Relaxed structures from a DFT study of these cases:
- a 2-atom Cu cluster on bare wurtzite ZnO(10-10)
- a single Cu adatom on bare wurtzite ZnO(10-10)
- a 3-atom Cu cluster on bare wurtzite ZnO(10-10)
- a 4-atom Cu cluster on bare wurtzite ZnO(10-10)
- a 5-atom Cu cluster on bare wurtzite ZnO(10-10)
- a 6-atom Cu cluster on bare wurtzite ZnO(10-10)

They can include metastable forms and reference structures, such as a clean host or a free molecule. Learned potentials proposed many of the starting structures, and made any amorphous part.

A slab (Cu5O64Zn64), relaxed in r2SCAN+rVV10 with the first 64 atoms held:
133
Lattice="12.9027 0 0 0 10.3924 0 0 0 27.8" pbc="T T F"
O 1.607 1.972 2
O 4.833 1.972 2
O 8.059 1.972 2
O 11.284 1.972 2
O 1.607 7.168 2
O 4.833 7.168 2
O 8.059 7.168 2
O 11.284 7.168 2
Zn 1.607 0.163 2.344
Zn 4.833 0.163 2.344
Zn 8.059 0.163 2.344
Zn 11.284 0.163 2.344
Zn 1.607 5.359 2.344
Zn 4.833 5.359 2.344
Zn 8.059 5.359 2.344
Zn 11.284 5.359 2.344
Zn 3.22 2.578 2.815
Zn 6.446 2.578 2.815
Zn 9.671 2.578 2.815
Zn 12.897 2.578 2.815
Zn 3.22 7.774 2.815
Zn 6.446 7.774 2.815
Zn 9.671 7.774 2.815
Zn 12.897 7.774 2.815
O 3.22 4.541 2.964
O 6.446 4.541 2.964
O 9.671 4.541 2.964
O 12.897 4.541 2.964
O 3.22 9.737 2.964
O 6.446 9.737 2.964
O 9.671 9.737 2.964
O 12.897 9.737 2.964
O 3.22 1.941 4.765
O 6.446 1.941 4.765
O 9.671 1.941 4.765
O 12.897 1.941 4.765
O 3.22 7.137 4.765
O 6.446 7.137 4.765
O 9.671 7.137 4.765
O 12.897 7.137 4.765
Zn 3.22 5.179 4.878
Zn 6.446 5.179 4.878
Zn 9.671 5.179 4.878
Zn 12.897 5.179 4.878
Zn 3.22 10.376 4.878
Zn 6.446 10.376 4.878
Zn 9.671 10.376 4.878
Zn 12.897 10.376 4.878
Zn 1.607 2.556 5.675
Zn 4.833 2.556 5.675
Zn 8.059 2.556 5.675
Zn 11.284 2.556 5.675
Zn 1.607 7.752 5.675
Zn 4.833 7.752 5.675
Zn 8.059 7.752 5.675
Zn 11.284 7.752 5.675
O 1.607 4.53 5.758
O 4.833 4.53 5.758
O 8.059 4.53 5.758
O 11.284 4.53 5.758
O 1.607 9.726 5.758
O 4.833 9.726 5.758
O 8.059 9.726 5.758
O 11.284 9.726 5.758
O 11.302 1.921 7.54
O 1.577 1.939 7.585
O 4.812 1.931 7.559
O 8.065 1.948 7.561
Zn 1.612 5.138 7.645
Zn 4.819 5.16 7.636
Zn 8.043 5.174 7.616
Zn 11.304 5.16 7.631
O 1.618 7.121 7.564
O 4.838 7.137 7.575
O 8.048 7.144 7.565
O 11.29 7.137 7.573
Zn 4.829 10.349 7.639
Zn 1.611 10.36 7.639
Zn 8.06 10.371 7.62
Zn 11.3 10.35 7.62
Zn 6.432 2.609 8.392
Zn 9.712 2.639 8.387
Zn 9.667 7.738 8.448
Zn 0.011 7.763 8.447
Zn 3.22 7.781 8.45
Zn 3.199 2.569 8.46
Zn 12.858 2.573 8.521
O 9.657 4.594 8.545
Zn 6.445 7.779 8.458
O 9.672 9.705 8.542
O 3.227 4.533 8.576
O 12.897 4.537 8.56
O 6.448 4.568 8.575
O 3.222 9.742 8.583
O 6.464 9.742 8.576
O 12.893 9.728 8.576
O 9.747 1.981 10.23
Zn 9.754 0.036 10.349
O 6.395 1.963 10.291
O 3.214 1.945 10.392
O 12.825 1.963 10.428
O 0.025 7.091 10.36
O 3.231 7.133 10.37
O 9.618 7.143 10.403
O 6.49 7.186 10.412
Zn 0.042 0.01 10.467
Zn 6.382 0.014 10.457
Zn 9.695 5.137 10.465
Zn 12.887 5.097 10.51
Zn 3.215 5.164 10.519
Zn 6.433 5.208 10.478
Zn 3.227 10.373 10.534
Zn 8.086 2.586 10.905
Zn 1.57 2.729 11.009
Zn 4.817 2.794 10.999
Zn 11.301 7.797 10.989
Zn 1.614 7.943 10.989
Zn 4.826 7.946 11.005
Zn 8.068 8.05 11.036
O 1.614 4.548 11.345
O 11.262 4.556 11.34
O 11.305 9.648 11.328
O 8.05 4.518 11.355
O 4.856 4.605 11.361
O 1.603 9.754 11.352
O 4.85 9.76 11.372
O 8.094 9.915 11.397
Zn 11.238 2.663 11.502
Cu 11.013 0.557 12.684
Cu 8.489 0.809 12.765
Cu 8.061 3.678 13.036
Cu 9.992 2.364 13.662
Cu 7.84 2.094 14.643

A slab (Cu5O64Zn64, net moment 0.9 μB), relaxed in PBEsol with the first 64 atoms held:
133
Lattice="12.9027 0 0 0 10.3924 0 0 0 27.8" pbc="T T F"
O 1.607 1.972 2
O 4.833 1.972 2
O 8.059 1.972 2
O 11.284 1.972 2
O 1.607 7.168 2
O 4.833 7.168 2
O 8.059 7.168 2
O 11.284 7.168 2
Zn 1.607 0.163 2.344
Zn 4.833 0.163 2.344
Zn 8.059 0.163 2.344
Zn 11.284 0.163 2.344
Zn 1.607 5.359 2.344
Zn 4.833 5.359 2.344
Zn 8.059 5.359 2.344
Zn 11.284 5.359 2.344
Zn 3.22 2.578 2.815
Zn 6.446 2.578 2.815
Zn 9.671 2.578 2.815
Zn 12.897 2.578 2.815
Zn 3.22 7.774 2.815
Zn 6.446 7.774 2.815
Zn 9.671 7.774 2.815
Zn 12.897 7.774 2.815
O 3.22 4.541 2.964
O 6.446 4.541 2.964
O 9.671 4.541 2.964
O 12.897 4.541 2.964
O 3.22 9.737 2.964
O 6.446 9.737 2.964
O 9.671 9.737 2.964
O 12.897 9.737 2.964
O 3.22 1.941 4.765
O 6.446 1.941 4.765
O 9.671 1.941 4.765
O 12.897 1.941 4.765
O 3.22 7.137 4.765
O 6.446 7.137 4.765
O 9.671 7.137 4.765
O 12.897 7.137 4.765
Zn 3.22 5.179 4.878
Zn 6.446 5.179 4.878
Zn 9.671 5.179 4.878
Zn 12.897 5.179 4.878
Zn 3.22 10.376 4.878
Zn 6.446 10.376 4.878
Zn 9.671 10.376 4.878
Zn 12.897 10.376 4.878
Zn 1.607 2.556 5.675
Zn 4.833 2.556 5.675
Zn 8.059 2.556 5.675
Zn 11.284 2.556 5.675
Zn 1.607 7.752 5.675
Zn 4.833 7.752 5.675
Zn 8.059 7.752 5.675
Zn 11.284 7.752 5.675
O 1.607 4.53 5.758
O 4.833 4.53 5.758
O 8.059 4.53 5.758
O 11.284 4.53 5.758
O 1.607 9.726 5.758
O 4.833 9.726 5.758
O 8.059 9.726 5.758
O 11.284 9.726 5.758
O 4.833 1.939 7.545
O 1.591 1.937 7.563
O 8.075 1.937 7.563
O 11.284 1.948 7.611
Zn 1.578 5.152 7.636
Zn 4.833 5.161 7.627
Zn 8.088 5.152 7.636
O 1.585 7.135 7.566
O 4.833 7.141 7.569
O 8.081 7.135 7.566
O 11.284 7.128 7.573
Zn 1.583 10.367 7.627
Zn 4.833 10.374 7.614
Zn 8.082 10.367 7.627
Zn 11.284 5.136 7.653
Zn 11.284 10.37 7.653
Zn 3.214 2.623 8.424
Zn 6.451 2.623 8.424
Zn 3.205 7.737 8.439
Zn 6.461 7.737 8.439
Zn 0.016 2.572 8.541
Zn 9.649 2.572 8.541
O 3.213 4.582 8.534
O 6.452 4.582 8.534
Zn 9.683 7.773 8.469
Zn 12.885 7.773 8.469
O 3.216 9.705 8.534
O 6.45 9.705 8.534
O 9.674 4.54 8.582
O 12.894 4.54 8.582
O 0.001 9.742 8.615
O 9.665 9.742 8.615
Zn 3.215 0.03 10.344
Zn 6.451 0.03 10.344
O 3.241 1.968 10.26
O 6.425 1.968 10.26
O 3.197 7.118 10.382
O 6.469 7.118 10.382
O 9.669 7.111 10.395
O 12.899 7.111 10.395
Zn 9.707 0.025 10.528
Zn 12.861 0.025 10.528
O 0.058 1.972 10.475
O 9.608 1.972 10.475
Zn 0.014 5.105 10.538
Zn 3.2 5.097 10.481
Zn 6.465 5.097 10.481
Zn 9.651 5.105 10.538
Zn 11.284 2.75 11.012
Zn 4.833 7.839 10.966
Zn 1.591 7.908 11.013
Zn 8.075 7.909 11.013
Zn 11.284 7.938 10.988
Zn 4.833 2.683 11.181
O 4.833 4.573 11.321
O 4.833 9.698 11.305
Zn 1.723 2.651 11.419
Zn 7.943 2.651 11.418
O 1.624 4.531 11.368
O 8.042 4.531 11.368
O 11.284 4.571 11.364
O 11.284 9.745 11.385
O 1.626 9.751 11.424
O 8.04 9.751 11.425
Cu 2.297 0.618 12.683
Cu 4.833 0.594 12.702
Cu 7.367 0.618 12.683
Cu 3.57 2.441 13.375
Cu 6.095 2.442 13.375

A slab (Cu5O64Zn64, net moment 0.9 μB), relaxed in rev-vdW-DF2 with the first 64 atoms held:
133
Lattice="12.9027 0 0 0 10.3924 0 0 0 27.8" pbc="T T F"
O 1.607 1.972 2
O 4.833 1.972 2
O 8.059 1.972 2
O 11.284 1.972 2
O 1.607 7.168 2
O 4.833 7.168 2
O 8.059 7.168 2
O 11.284 7.168 2
Zn 1.607 0.163 2.344
Zn 4.833 0.163 2.344
Zn 8.059 0.163 2.344
Zn 11.284 0.163 2.344
Zn 1.607 5.359 2.344
Zn 4.833 5.359 2.344
Zn 8.059 5.359 2.344
Zn 11.284 5.359 2.344
Zn 3.22 2.578 2.815
Zn 6.446 2.578 2.815
Zn 9.671 2.578 2.815
Zn 12.897 2.578 2.815
Zn 3.22 7.774 2.815
Zn 6.446 7.774 2.815
Zn 9.671 7.774 2.815
Zn 12.897 7.774 2.815
O 3.22 4.541 2.964
O 6.446 4.541 2.964
O 9.671 4.541 2.964
O 12.897 4.541 2.964
O 3.22 9.737 2.964
O 6.446 9.737 2.964
O 9.671 9.737 2.964
O 12.897 9.737 2.964
O 3.22 1.941 4.765
O 6.446 1.941 4.765
O 9.671 1.941 4.765
O 12.897 1.941 4.765
O 3.22 7.137 4.765
O 6.446 7.137 4.765
O 9.671 7.137 4.765
O 12.897 7.137 4.765
Zn 3.22 5.179 4.878
Zn 6.446 5.179 4.878
Zn 9.671 5.179 4.878
Zn 12.897 5.179 4.878
Zn 3.22 10.376 4.878
Zn 6.446 10.376 4.878
Zn 9.671 10.376 4.878
Zn 12.897 10.376 4.878
Zn 1.607 2.556 5.675
Zn 4.833 2.556 5.675
Zn 8.059 2.556 5.675
Zn 11.284 2.556 5.675
Zn 1.607 7.752 5.675
Zn 4.833 7.752 5.675
Zn 8.059 7.752 5.675
Zn 11.284 7.752 5.675
O 1.607 4.53 5.758
O 4.833 4.53 5.758
O 8.059 4.53 5.758
O 11.284 4.53 5.758
O 1.607 9.726 5.758
O 4.833 9.726 5.758
O 8.059 9.726 5.758
O 11.284 9.726 5.758
O 1.596 1.938 7.587
O 4.833 1.941 7.572
O 8.07 1.938 7.587
O 11.284 1.949 7.631
O 1.587 7.135 7.586
O 4.833 7.139 7.587
O 8.079 7.135 7.586
O 11.284 7.129 7.593
Zn 4.833 10.364 7.64
Zn 1.579 5.141 7.66
Zn 4.833 5.148 7.651
Zn 8.086 5.141 7.66
Zn 11.284 5.127 7.677
Zn 1.585 10.357 7.653
Zn 8.081 10.357 7.653
Zn 11.284 10.361 7.678
Zn 3.216 2.599 8.504
Zn 6.45 2.6 8.504
Zn 3.207 7.726 8.495
Zn 6.459 7.725 8.495
Zn 9.681 7.758 8.525
Zn 12.887 7.759 8.525
Zn 0.018 2.557 8.596
Zn 9.648 2.558 8.596
O 9.674 4.538 8.637
O 12.894 4.538 8.637
O 3.213 4.574 8.589
O 6.452 4.574 8.589
O 3.217 9.707 8.592
O 6.449 9.707 8.592
O 0 9.741 8.668
O 9.666 9.741 8.668
Zn 3.209 0.015 10.426
Zn 6.456 0.015 10.426
O 3.237 1.965 10.368
O 6.429 1.965 10.368
O 3.202 7.117 10.448
O 6.464 7.117 10.448
O 0.058 1.965 10.543
O 9.608 1.965 10.543
Zn 3.202 5.084 10.55
O 9.671 7.11 10.463
O 12.897 7.109 10.463
Zn 9.704 0.006 10.601
Zn 12.864 0.006 10.601
Zn 0.011 5.093 10.61
Zn 6.464 5.084 10.55
Zn 9.654 5.093 10.61
Zn 4.833 7.821 11.111
Zn 11.284 7.91 11.137
Zn 11.284 2.725 11.156
Zn 1.594 7.867 11.157
Zn 8.072 7.868 11.157
Zn 4.833 2.672 11.318
O 4.833 4.575 11.429
O 4.833 9.702 11.417
Zn 1.708 2.648 11.548
Zn 7.958 2.648 11.547
O 1.624 4.541 11.477
O 8.041 4.541 11.477
O 11.284 4.564 11.48
O 1.633 9.734 11.525
O 8.032 9.735 11.526
O 11.284 9.739 11.498
Cu 2.233 0.603 12.859
Cu 4.833 0.57 12.871
Cu 7.431 0.604 12.859
Cu 3.544 2.44 13.56
Cu 6.12 2.44 13.561

A slab (Cu5O64Zn64), relaxed in PBEsol with the first 64 atoms held:
133
Lattice="12.9027 0 0 0 10.3924 0 0 0 27.8" pbc="T T F"
O 1.607 1.972 2
O 4.833 1.972 2
O 8.059 1.972 2
O 11.284 1.972 2
O 1.607 7.168 2
O 4.833 7.168 2
O 8.059 7.168 2
O 11.284 7.168 2
Zn 1.607 0.163 2.344
Zn 4.833 0.163 2.344
Zn 8.059 0.163 2.344
Zn 11.284 0.163 2.344
Zn 1.607 5.359 2.344
Zn 4.833 5.359 2.344
Zn 8.059 5.359 2.344
Zn 11.284 5.359 2.344
Zn 3.22 2.578 2.815
Zn 6.446 2.578 2.815
Zn 9.671 2.578 2.815
Zn 12.897 2.578 2.815
Zn 3.22 7.774 2.815
Zn 6.446 7.774 2.815
Zn 9.671 7.774 2.815
Zn 12.897 7.774 2.815
O 3.22 4.541 2.964
O 6.446 4.541 2.964
O 9.671 4.541 2.964
O 12.897 4.541 2.964
O 3.22 9.737 2.964
O 6.446 9.737 2.964
O 9.671 9.737 2.964
O 12.897 9.737 2.964
O 3.22 1.941 4.765
O 6.446 1.941 4.765
O 9.671 1.941 4.765
O 12.897 1.941 4.765
O 3.22 7.137 4.765
O 6.446 7.137 4.765
O 9.671 7.137 4.765
O 12.897 7.137 4.765
Zn 3.22 5.179 4.878
Zn 6.446 5.179 4.878
Zn 9.671 5.179 4.878
Zn 12.897 5.179 4.878
Zn 3.22 10.376 4.878
Zn 6.446 10.376 4.878
Zn 9.671 10.376 4.878
Zn 12.897 10.376 4.878
Zn 1.607 2.556 5.675
Zn 4.833 2.556 5.675
Zn 8.059 2.556 5.675
Zn 11.284 2.556 5.675
Zn 1.607 7.752 5.675
Zn 4.833 7.752 5.675
Zn 8.059 7.752 5.675
Zn 11.284 7.752 5.675
O 1.607 4.53 5.758
O 4.833 4.53 5.758
O 8.059 4.53 5.758
O 11.284 4.53 5.758
O 1.607 9.726 5.758
O 4.833 9.726 5.758
O 8.059 9.726 5.758
O 11.284 9.726 5.758
O 1.621 1.925 7.54
O 11.27 1.925 7.54
O 4.852 1.916 7.551
O 8.039 1.916 7.551
Zn 1.614 5.172 7.634
Zn 11.277 5.172 7.634
O 1.602 7.14 7.58
O 4.828 7.125 7.581
O 8.063 7.125 7.581
O 11.289 7.14 7.58
Zn 1.607 10.344 7.634
Zn 4.832 10.334 7.648
Zn 8.06 10.334 7.648
Zn 11.284 10.344 7.634
Zn 4.838 5.146 7.652
Zn 8.054 5.146 7.652
Zn 12.897 2.666 8.308
Zn 3.241 2.61 8.381
Zn 9.651 2.61 8.381
Zn 6.446 2.551 8.477
Zn 3.218 7.749 8.479
Zn 9.674 7.749 8.48
Zn 12.897 7.725 8.501
Zn 6.446 7.776 8.458
O 6.446 4.519 8.586
O 3.204 4.566 8.608
O 9.688 4.566 8.608
O 12.897 4.612 8.619
O 3.202 9.714 8.592
O 6.446 9.736 8.597
O 9.689 9.714 8.592
O 12.897 9.696 8.588
O 12.897 1.958 10.13
O 3.303 1.927 10.248
O 9.588 1.927 10.248
Zn 12.897 0.025 10.413
O 6.446 1.926 10.412
O 3.168 7.137 10.438
O 6.446 7.113 10.379
O 9.723 7.137 10.438
Zn 6.446 5.15 10.531
O 12.897 7.162 10.494
Zn 3.294 10.379 10.482
Zn 9.597 10.379 10.482
Zn 3.188 5.152 10.56
Zn 9.703 5.152 10.56
Zn 12.897 5.152 10.565
Zn 6.446 10.353 10.558
Zn 1.637 2.555 10.935
Zn 11.254 2.555 10.935
Zn 4.837 2.785 11.001
Zn 8.054 2.785 11.002
Zn 4.835 7.921 10.998
Zn 8.056 7.921 10.998
Zn 1.609 8.025 11.068
Zn 11.282 8.025 11.068
O 4.817 4.59 11.383
O 8.074 4.59 11.383
O 4.829 9.726 11.39
O 8.062 9.726 11.39
O 1.586 4.478 11.476
O 11.305 4.478 11.476
O 1.604 9.883 11.47
O 11.287 9.883 11.47
Cu 1.403 0.908 12.785
Cu 11.489 0.909 12.785
Cu 1.346 3.34 13.086
Cu 11.546 3.34 13.086
Cu 12.897 1.947 14.338

A slab (Cu5O64Zn64), relaxed in rev-vdW-DF2 with the first 64 atoms held:
133
Lattice="12.9027 0 0 0 10.3924 0 0 0 27.8" pbc="T T F"
O 1.607 1.972 2
O 4.833 1.972 2
O 8.059 1.972 2
O 11.284 1.972 2
O 1.607 7.168 2
O 4.833 7.168 2
O 8.059 7.168 2
O 11.284 7.168 2
Zn 1.607 0.163 2.344
Zn 4.833 0.163 2.344
Zn 8.059 0.163 2.344
Zn 11.284 0.163 2.344
Zn 1.607 5.359 2.344
Zn 4.833 5.359 2.344
Zn 8.059 5.359 2.344
Zn 11.284 5.359 2.344
Zn 3.22 2.578 2.815
Zn 6.446 2.578 2.815
Zn 9.671 2.578 2.815
Zn 12.897 2.578 2.815
Zn 3.22 7.774 2.815
Zn 6.446 7.774 2.815
Zn 9.671 7.774 2.815
Zn 12.897 7.774 2.815
O 3.22 4.541 2.964
O 6.446 4.541 2.964
O 9.671 4.541 2.964
O 12.897 4.541 2.964
O 3.22 9.737 2.964
O 6.446 9.737 2.964
O 9.671 9.737 2.964
O 12.897 9.737 2.964
O 3.22 1.941 4.765
O 6.446 1.941 4.765
O 9.671 1.941 4.765
O 12.897 1.941 4.765
O 3.22 7.137 4.765
O 6.446 7.137 4.765
O 9.671 7.137 4.765
O 12.897 7.137 4.765
Zn 3.22 5.179 4.878
Zn 6.446 5.179 4.878
Zn 9.671 5.179 4.878
Zn 12.897 5.179 4.878
Zn 3.22 10.376 4.878
Zn 6.446 10.376 4.878
Zn 9.671 10.376 4.878
Zn 12.897 10.376 4.878
Zn 1.607 2.556 5.675
Zn 4.833 2.556 5.675
Zn 8.059 2.556 5.675
Zn 11.284 2.556 5.675
Zn 1.607 7.752 5.675
Zn 4.833 7.752 5.675
Zn 8.059 7.752 5.675
Zn 11.284 7.752 5.675
O 1.607 4.53 5.758
O 4.833 4.53 5.758
O 8.059 4.53 5.758
O 11.284 4.53 5.758
O 1.607 9.726 5.758
O 4.833 9.726 5.758
O 8.059 9.726 5.758
O 11.284 9.726 5.758
O 1.619 1.928 7.562
O 4.852 1.92 7.573
O 8.039 1.92 7.574
O 11.272 1.928 7.562
O 1.601 7.14 7.601
O 4.83 7.128 7.602
O 8.061 7.128 7.602
O 11.29 7.14 7.601
Zn 4.84 5.139 7.677
Zn 8.052 5.139 7.677
Zn 1.612 5.161 7.661
Zn 11.279 5.161 7.661
Zn 1.606 10.335 7.659
Zn 4.834 10.328 7.672
Zn 8.057 10.328 7.672
Zn 11.285 10.335 7.659
Zn 3.239 2.595 8.445
Zn 9.652 2.595 8.445
Zn 12.897 2.645 8.386
Zn 6.446 2.539 8.54
Zn 3.217 7.735 8.536
Zn 9.674 7.735 8.536
Zn 6.446 7.765 8.52
O 6.446 4.521 8.644
Zn 12.897 7.712 8.56
O 3.205 9.713 8.64
O 9.687 9.713 8.641
O 12.897 9.695 8.642
O 3.206 4.566 8.661
O 9.686 4.566 8.661
O 12.897 4.607 8.68
O 6.446 9.739 8.657
O 12.897 1.95 10.231
O 3.295 1.926 10.329
O 9.596 1.926 10.329
Zn 12.897 0.001 10.489
O 6.446 1.927 10.491
O 3.172 7.137 10.508
O 6.446 7.112 10.457
O 9.72 7.137 10.509
Zn 3.294 10.363 10.545
Zn 9.598 10.363 10.545
Zn 3.193 5.142 10.631
Zn 6.446 5.135 10.609
Zn 9.698 5.142 10.631
Zn 12.897 5.143 10.648
O 12.897 7.162 10.568
Zn 6.446 10.342 10.64
Zn 1.631 2.542 11.073
Zn 11.26 2.542 11.073
Zn 4.83 2.753 11.157
Zn 8.061 2.753 11.157
Zn 4.836 7.897 11.152
Zn 8.055 7.897 11.153
Zn 1.613 7.994 11.223
Zn 11.279 7.994 11.224
O 4.817 4.582 11.498
O 8.074 4.582 11.498
O 4.824 9.726 11.504
O 8.068 9.727 11.504
O 1.591 4.483 11.583
O 11.3 4.483 11.583
O 1.605 9.878 11.574
O 11.287 9.878 11.574
Cu 1.487 0.892 12.951
Cu 11.405 0.892 12.951
Cu 1.421 3.357 13.249
Cu 11.471 3.356 13.249
Cu 12.898 1.949 14.449

A slab (Cu6O64Zn64), relaxed in r2SCAN+rVV10 with the first 64 atoms held:
134
Lattice="12.9027 0 0 0 10.3924 0 0 0 27.8" pbc="T T F"
O 1.607 1.972 2
O 4.833 1.972 2
O 8.059 1.972 2
O 11.284 1.972 2
O 1.607 7.168 2
O 4.833 7.168 2
O 8.059 7.168 2
O 11.284 7.168 2
Zn 1.607 0.163 2.344
Zn 4.833 0.163 2.344
Zn 8.059 0.163 2.344
Zn 11.284 0.163 2.344
Zn 1.607 5.359 2.344
Zn 4.833 5.359 2.344
Zn 8.059 5.359 2.344
Zn 11.284 5.359 2.344
Zn 3.22 2.578 2.815
Zn 6.446 2.578 2.815
Zn 9.671 2.578 2.815
Zn 12.897 2.578 2.815
Zn 3.22 7.774 2.815
Zn 6.446 7.774 2.815
Zn 9.671 7.774 2.815
Zn 12.897 7.774 2.815
O 3.22 4.541 2.964
O 6.446 4.541 2.964
O 9.671 4.541 2.964
O 12.897 4.541 2.964
O 3.22 9.737 2.964
O 6.446 9.737 2.964
O 9.671 9.737 2.964
O 12.897 9.737 2.964
O 3.22 1.941 4.765
O 6.446 1.941 4.765
O 9.671 1.941 4.765
O 12.897 1.941 4.765
O 3.22 7.137 4.765
O 6.446 7.137 4.765
O 9.671 7.137 4.765
O 12.897 7.137 4.765
Zn 3.22 5.179 4.878
Zn 6.446 5.179 4.878
Zn 9.671 5.179 4.878
Zn 12.897 5.179 4.878
Zn 3.22 10.376 4.878
Zn 6.446 10.376 4.878
Zn 9.671 10.376 4.878
Zn 12.897 10.376 4.878
Zn 1.607 2.556 5.675
Zn 4.833 2.556 5.675
Zn 8.059 2.556 5.675
Zn 11.284 2.556 5.675
Zn 1.607 7.752 5.675
Zn 4.833 7.752 5.675
Zn 8.059 7.752 5.675
Zn 11.284 7.752 5.675
O 1.607 4.53 5.758
O 4.833 4.53 5.758
O 8.059 4.53 5.758
O 11.284 4.53 5.758
O 1.607 9.726 5.758
O 4.833 9.726 5.758
O 8.059 9.726 5.758
O 11.284 9.726 5.758
O 1.607 7.137 7.54
O 4.857 1.936 7.556
O 8.059 1.923 7.564
O 11.26 1.936 7.556
O 1.608 1.951 7.564
Zn 1.608 5.181 7.617
Zn 4.861 5.173 7.628
Zn 11.256 5.173 7.627
O 4.848 7.133 7.559
O 8.058 7.145 7.61
O 11.269 7.134 7.56
Zn 4.874 10.347 7.627
Zn 11.243 10.348 7.627
Zn 1.607 10.366 7.619
Zn 8.059 5.173 7.655
Zn 8.058 10.324 7.655
Zn 3.24 2.563 8.418
Zn 12.878 2.563 8.418
Zn 3.225 7.803 8.439
Zn 12.892 7.804 8.439
Zn 6.459 2.566 8.464
Zn 9.658 2.567 8.464
O 3.229 4.525 8.525
O 12.888 4.525 8.524
O 3.231 9.764 8.492
O 12.887 9.765 8.492
O 6.442 4.534 8.601
O 9.675 4.534 8.601
Zn 6.419 7.759 8.553
Zn 9.698 7.759 8.553
O 6.449 9.726 8.573
O 9.668 9.726 8.573
O 3.266 1.92 10.334
O 12.852 1.921 10.334
O 0.039 7.178 10.28
O 3.175 7.177 10.28
O 6.444 1.887 10.375
O 9.675 1.889 10.376
Zn 3.223 5.232 10.357
Zn 12.895 5.233 10.355
Zn 3.314 10.305 10.401
Zn 12.804 10.306 10.402
Zn 6.472 5.206 10.525
Zn 9.645 5.206 10.525
O 6.38 7.152 10.47
O 9.736 7.152 10.469
Zn 6.422 10.27 10.54
Zn 9.694 10.273 10.538
Zn 1.608 2.592 10.932
Zn 4.859 2.702 11.001
Zn 8.058 2.695 10.992
Zn 11.259 2.706 11.002
Zn 8.058 7.904 11.036
O 1.606 4.457 11.237
O 1.608 9.913 11.199
O 8.059 4.511 11.342
Zn 1.607 7.839 11.251
O 4.813 9.668 11.344
O 8.059 9.734 11.346
O 11.302 9.669 11.342
O 4.807 4.534 11.382
O 11.311 4.538 11.383
Zn 4.701 7.784 11.491
Zn 11.413 7.786 11.485
Cu 1.611 5.653 12.747
Cu 4.161 5.754 12.758
Cu 11.963 5.757 12.756
Cu 1.612 9.441 13.053
Cu 0.375 7.528 13.543
Cu 2.848 7.524 13.54

A slab (Cu6O64Zn64), relaxed in r2SCAN+rVV10 with the first 64 atoms held:
134
Lattice="12.9027 0 0 0 10.3924 0 0 0 27.8" pbc="T T F"
O 1.607 1.972 2
O 4.833 1.972 2
O 8.059 1.972 2
O 11.284 1.972 2
O 1.607 7.168 2
O 4.833 7.168 2
O 8.059 7.168 2
O 11.284 7.168 2
Zn 1.607 0.163 2.344
Zn 4.833 0.163 2.344
Zn 8.059 0.163 2.344
Zn 11.284 0.163 2.344
Zn 1.607 5.359 2.344
Zn 4.833 5.359 2.344
Zn 8.059 5.359 2.344
Zn 11.284 5.359 2.344
Zn 3.22 2.578 2.815
Zn 6.446 2.578 2.815
Zn 9.671 2.578 2.815
Zn 12.897 2.578 2.815
Zn 3.22 7.774 2.815
Zn 6.446 7.774 2.815
Zn 9.671 7.774 2.815
Zn 12.897 7.774 2.815
O 3.22 4.541 2.964
O 6.446 4.541 2.964
O 9.671 4.541 2.964
O 12.897 4.541 2.964
O 3.22 9.737 2.964
O 6.446 9.737 2.964
O 9.671 9.737 2.964
O 12.897 9.737 2.964
O 3.22 1.941 4.765
O 6.446 1.941 4.765
O 9.671 1.941 4.765
O 12.897 1.941 4.765
O 3.22 7.137 4.765
O 6.446 7.137 4.765
O 9.671 7.137 4.765
O 12.897 7.137 4.765
Zn 3.22 5.179 4.878
Zn 6.446 5.179 4.878
Zn 9.671 5.179 4.878
Zn 12.897 5.179 4.878
Zn 3.22 10.376 4.878
Zn 6.446 10.376 4.878
Zn 9.671 10.376 4.878
Zn 12.897 10.376 4.878
Zn 1.607 2.556 5.675
Zn 4.833 2.556 5.675
Zn 8.059 2.556 5.675
Zn 11.284 2.556 5.675
Zn 1.607 7.752 5.675
Zn 4.833 7.752 5.675
Zn 8.059 7.752 5.675
Zn 11.284 7.752 5.675
O 1.607 4.53 5.758
O 4.833 4.53 5.758
O 8.059 4.53 5.758
O 11.284 4.53 5.758
O 1.607 9.726 5.758
O 4.833 9.726 5.758
O 8.059 9.726 5.758
O 11.284 9.726 5.758
O 8.061 7.123 7.546
O 11.287 7.133 7.544
O 1.609 1.932 7.562
O 4.829 1.925 7.559
O 8.048 1.938 7.561
O 11.29 1.94 7.561
Zn 1.609 5.17 7.638
Zn 4.838 5.169 7.647
Zn 8.057 5.159 7.64
Zn 11.282 5.173 7.628
O 1.597 7.142 7.577
O 4.854 7.143 7.583
Zn 1.622 10.345 7.636
Zn 4.828 10.337 7.643
Zn 8.028 10.356 7.621
Zn 11.295 10.359 7.619
Zn 0 2.581 8.438
Zn 3.224 2.58 8.444
Zn 6.434 2.59 8.441
Zn 9.667 2.572 8.428
Zn 3.226 7.769 8.462
Zn 6.491 7.752 8.515
Zn 9.669 7.778 8.455
Zn 12.866 7.777 8.48
O 9.665 9.747 8.486
O 12.899 9.743 8.535
O 3.216 4.541 8.557
O 6.449 4.545 8.567
O 9.683 4.526 8.552
O 12.888 4.54 8.559
O 3.218 9.732 8.57
O 6.442 9.721 8.55
O 6.425 1.907 10.343
O 9.672 1.888 10.335
O 9.686 7.177 10.292
O 3.218 1.926 10.36
O 12.9 1.931 10.359
Zn 9.623 5.232 10.434
O 3.22 7.141 10.386
O 6.523 7.155 10.423
O 12.858 7.16 10.374
Zn 0.041 10.344 10.44
Zn 9.623 10.293 10.368
Zn 0.017 5.202 10.456
Zn 3.219 5.176 10.507
Zn 6.469 5.187 10.528
Zn 3.22 10.345 10.523
Zn 6.4 10.324 10.468
Zn 8.049 2.698 10.952
Zn 11.267 2.673 10.978
Zn 1.615 2.754 10.974
Zn 4.834 2.759 10.965
Zn 1.586 7.926 11.016
Zn 4.871 7.909 11.011
O 11.283 9.735 11.212
O 8.088 4.505 11.3
O 11.279 4.509 11.343
O 1.59 4.564 11.321
O 4.838 4.567 11.313
O 1.598 9.748 11.345
O 4.822 9.729 11.346
O 8.034 9.784 11.31
Zn 11.246 7.733 11.39
Zn 8.122 7.707 11.456
Cu 11.107 5.738 12.79
Cu 10.967 9.635 13.057
Cu 8.498 9.474 13.157
Cu 9.525 7.399 13.421
Cu 11.731 7.633 14.08
Cu 9.966 9.126 15.024
